Relaxed crystal structures

Cu4NiSi2S7 (P1), relaxed in r2SCAN:
{"group": "P1", "cell": {"a": 5.258, "b": 6.298, "c": 8.15, "alpha": 97.33, "beta": 91.13, "gamma": 114.22}, "sites": [["Cu", "1a", 0, 0, 0], ["Cu", "1a", 0.1305, 0.2939, 0.4272], ["Cu", "1a", 0.4181, 0.8529, 0.2954], ["Cu", "1a", 0.5775, 0.157, 0.7214], ["Ni", "1a", 0.3073, 0.6055, 0.8704], ["Si", "1a", 0.7185, 0.424, 0.1436], ["Si", "1a", 0.8826, 0.7227, 0.5755], ["S", "1a", 0.086, 0.7017, 0.0808], ["S", "1a", 0.2362, 0.0015, 0.507], ["S", "1a", 0.4004, 0.3009, 0.9424], ["S", "1a", 0.559, 0.5695, 0.3618], ["S", "1a", 0.6938, 0.8562, 0.7685], ["S", "1a", 0.8022, 0.1439, 0.2094], ["S", "1a", 0.9749, 0.4463, 0.6493]]}

Cu2NiCo3S8 (R3m), relaxed in r2SCAN:
{"group": "R3m", "cell": {"a": 6.632, "c": 16.596}, "sites": [["Cu", "3a", 0, 0, 0], ["Cu", "3a", 0, 0, 0.6256], ["Ni", "3a", 0, 0, 0.3739], ["Co", "9b", 0.4996, 0.5004, 0.4993], ["S", "3a", 0, 0, 0.239], ["S", "3a", 0, 0, 0.7614], ["S", "9b", 0.1575, 0.8425, 0.0893], ["S", "9b", 0.8463, 0.1537, 0.9085]]}

Cu3NiS4 (I-42m), relaxed in r2SCAN:
{"group": "I-42m", "cell": {"a": 5.177, "c": 10.182}, "sites": [["Ni", "2a", 0, 0, 0], ["Cu", "2b", 0, 0, 0.5], ["Cu", "4d", 0, 0.5, 0.25], ["S", "8i", 0.2442, 0.2442, 0.1225]]}

Cu3NiS4 (I-42m), relaxed in PBEsol:
{"group": "I-42m", "cell": {"a": 5.089, "c": 10.172}, "sites": [["Ni", "2a", 0, 0, 0], ["Cu", "2b", 0, 0, 0.5], ["Cu", "4d", 0, 0.5, 0.25], ["S", "8i", 0.2428, 0.2428, 0.1214]]}

Cu4NiS4 (I4/m), relaxed in r2SCAN:
{"group": "I4/m", "cell": {"a": 8.847, "c": 3.826}, "sites": [["Ni", "2a", 0, 0, 0], ["Cu", "8h", 0.1949, 0.6663, 0], ["S", "8h", 0.7567, 0.0537, 0]]}

KCuNi2S4 (I-4m2), relaxed in r2SCAN:
{"group": "I-4m2", "cell": {"a": 3.659, "c": 22.737}, "sites": [["Cu", "2a", 0, 0, 0], ["K", "2c", 0, 0.5, 0.25], ["Ni", "4e", 0, 0, 0.3882], ["S", "4f", 0, 0.5, 0.0574], ["S", "4f", 0, 0.5, 0.8377]]}

CuNiS2 (P42/mmc), relaxed in r2SCAN:
{"group": "P4_2/mmc", "cell": {"a": 3.349, "c": 11.654}, "sites": [["Ni", "2a", 0, 0, 0], ["Cu", "2f", 0.5, 0.5, 0.25], ["S", "4i", 0, 0.5, 0.1216]]}

Cu3NiS4 (P-43m), relaxed in r2SCAN:
{"group": "P-43m", "cell": {"a": 5.317}, "sites": [["Ni", "1a", 0, 0, 0], ["Cu", "3d", 0.5, 0, 0], ["S", "4e", 0.2395, 0.2395, 0.2395]]}

Cu3NiS4 (P-43m), no spin, relaxed in r2SCAN:
{"group": "P-43m", "cell": {"a": 5.302}, "sites": [["Ni", "1a", 0, 0, 0], ["Cu", "3d", 0.5, 0, 0], ["S", "4e", 0.2396, 0.2396, 0.2396]]}

LiCu2NiS4 (I-42m), relaxed in r2SCAN:
{"group": "I-42m", "cell": {"a": 5.338, "c": 9.967}, "sites": [["Ni", "2a", 0, 0, 0], ["Li", "2b", 0, 0, 0.5], ["Cu", "4d", 0, 0.5, 0.25], ["S", "8i", 0.2294, 0.2294, 0.1296]]}

Cu6NiS7 (R3), relaxed in r2SCAN:
{"group": "R3", "cell": {"a": 9.626, "c": 8.947}, "sites": [["Ni", "3a", 0, 0, 0], ["Cu", "9b", 0.1431, 0.4288, -0.0004], ["Cu", "9b", 0.8564, 0.5728, -0.0006], ["S", "3a", 0, 0, 0.2431], ["S", "9b", 0.1449, 0.4283, 0.2484], ["S", "9b", 0.8521, 0.5651, 0.2514]]}

AgCu2NiS4 (I-42m), relaxed in r2SCAN:
{"group": "I-42m", "cell": {"a": 5.354, "c": 10.141}, "sites": [["Ni", "2a", 0, 0, 0], ["Ag", "2b", 0, 0, 0.5], ["Cu", "4d", 0, 0.5, 0.25], ["S", "8i", 0.2227, 0.2227, 0.1325]]}

Cu6NiS7 (P3m1), relaxed in r2SCAN:
{"group": "P3m1", "cell": {"a": 3.687, "c": 20.078}, "sites": [["S", "1a", 0, 0, 0], ["Cu", "1b", "1/3", "2/3", -0.0274], ["Cu", "1a", 0, 0, 0.1154], ["S", "1c", "2/3", "1/3", 0.1494], ["Ni", "1c", "2/3", "1/3", 0.2591], ["S", "1b", "1/3", "2/3", 0.2902], ["Cu", "1b", "1/3", "2/3", 0.4014], ["S", "1a", 0, 0, 0.4404], ["S", "1a", 0, 0, 0.5453], ["Cu", "1b", "1/3", "2/3", 0.5842], ["S", "1b", "1/3", "2/3", 0.6949], ["Cu", "1c", "2/3", "1/3", 0.7307], ["S", "1c", "2/3", "1/3", 0.8434], ["Cu", "1a", 0, 0, 0.8802]]}
